Relaxed structures from a DFT study of SiH2I2 adsorbed on α-cristobalite SiO2(101) with 4.9 Si-CH3 per nm²

They can include metastable forms and reference structures, such as a clean host or a free molecule. Learned potentials proposed many of the starting structures, and made any amorphous part.

A slab (C8H34I2O56Si33), relaxed in r2SCAN+rVV10 with the first 40 atoms held:
133
Lattice="12.8567 0 0 -2.0524 12.6918 0 0 0 30" pbc="T T F"
H 7.08 2.814 5
H 3.353 5.987 5
H -0.375 9.16 5
H 8.755 12.333 5
H 1.73 0.184 5.474
H 10.859 3.357 5.474
H 7.132 6.53 5.474
H 3.405 9.703 5.474
O 5.86 1.102 6.332
O 2.133 4.275 6.332
O 11.262 7.448 6.332
O 7.535 10.621 6.332
Si 6.589 2.542 6.355
Si 2.862 5.715 6.355
Si -0.866 8.888 6.355
Si 8.264 12.061 6.355
Si 2.254 0.294 6.843
O 9.267 0.518 6.773
Si 11.383 3.467 6.843
O 5.539 3.691 6.773
Si 7.656 6.64 6.843
O 1.812 6.864 6.773
Si 3.929 9.813 6.843
O 10.941 10.037 6.773
O 0 2.816 6.898
O 9.129 5.989 6.898
O 5.402 9.162 6.898
O 1.675 12.335 6.898
Si 5.232 0.017 7.345
O 2.383 1.84 7.29
Si 1.505 3.19 7.345
O 11.512 5.013 7.29
Si 10.634 6.363 7.345
O 7.785 8.186 7.29
Si 6.907 9.536 7.345
O 4.058 11.358 7.29
O 7.806 2.577 7.414
O 4.078 5.75 7.414
O 0.351 8.923 7.414
O 9.48 12.096 7.414
Si 9.103 1.719 7.841
Si 5.376 4.893 7.841
Si 1.649 8.066 7.841
Si 10.777 11.238 7.841
O 10.408 2.672 7.865
O 6.68 5.846 7.865
O 2.954 9.018 7.865
O -0.774 12.191 7.865
O 5.274 0.637 8.841
O 1.551 3.804 8.842
O 10.678 6.979 8.841
O 6.951 10.149 8.842
O 8.891 1.119 9.32
O 5.165 4.293 9.321
O 1.437 7.473 9.324
O 10.562 10.637 9.32
Si 4.751 0.351 10.34
Si 1.02 3.523 10.339
Si 10.147 6.702 10.339
Si 6.426 9.876 10.343
O 1.965 11.605 10.35
O 0.27 2.096 10.361
O 9.397 5.274 10.359
O 5.677 8.447 10.369
O 11.009 0.584 10.812
Si 9.547 1.267 10.787
O 3.705 1.5 10.784
O 7.283 3.759 10.818
Si 5.818 4.436 10.789
O -0.018 4.683 10.764
O 3.554 6.937 10.819
Si 2.089 7.612 10.793
O 9.113 7.862 10.771
O -0.169 10.108 10.801
Si -1.635 10.783 10.786
O 5.391 11.037 10.773
O 9.702 2.818 11.222
O 5.967 5.987 11.231
O -1.483 12.334 11.223
Si 12.497 0.97 11.343
Si 8.772 4.147 11.344
Si 5.044 7.32 11.348
O 2.233 9.157 11.255
Si 1.315 10.498 11.341
O 5.965 0.39 11.41
O 2.234 3.556 11.412
O 11.362 6.73 11.411
O 7.642 9.911 11.412
O 8.581 0.518 11.839
O 4.851 3.678 11.834
Si -0.181 5.88 11.849
O 1.123 6.846 11.836
O 10.261 10.027 11.839
Si 3.55 2.71 11.858
Si 8.957 9.062 11.856
Si 5.23 12.238 11.856
C 12.411 1.537 13.098
C 8.693 4.719 13.096
C 4.954 7.893 13.1
C 1.203 11.112 13.073
H 0.524 11.966 13.107
H 11.549 2.193 13.23
H 7.881 5.439 13.21
H 4.148 8.623 13.205
H 0.443 2.087 13.409
H 9.615 5.2 13.426
H 5.874 8.367 13.444
H 2.161 11.426 13.487
C 3.382 2.105 13.589
H 11.746 4.457 13.639
C -0.356 5.239 13.568
C 8.785 8.426 13.575
C 5.061 11.607 13.576
H 2.536 1.432 13.724
H 7.965 7.716 13.677
H 0.783 10.34 13.723
H 4.266 10.869 13.675
H 12.287 0.681 13.766
H 8.49 3.876 13.76
H 4.735 7.053 13.764
H 4.287 1.568 13.881
H 0.594 4.817 13.904
H 9.707 7.921 13.87
H 5.994 11.132 13.888
H 1.757 7.936 14.162
H 3.258 2.947 14.274
H -0.638 6.04 14.255
H 8.616 9.248 14.275
H 4.853 12.424 14.271
Si 1.568 7.959 15.624
I -0.709 8.715 16.088
H 1.74 6.623 16.229
I 3.221 9.463 16.598
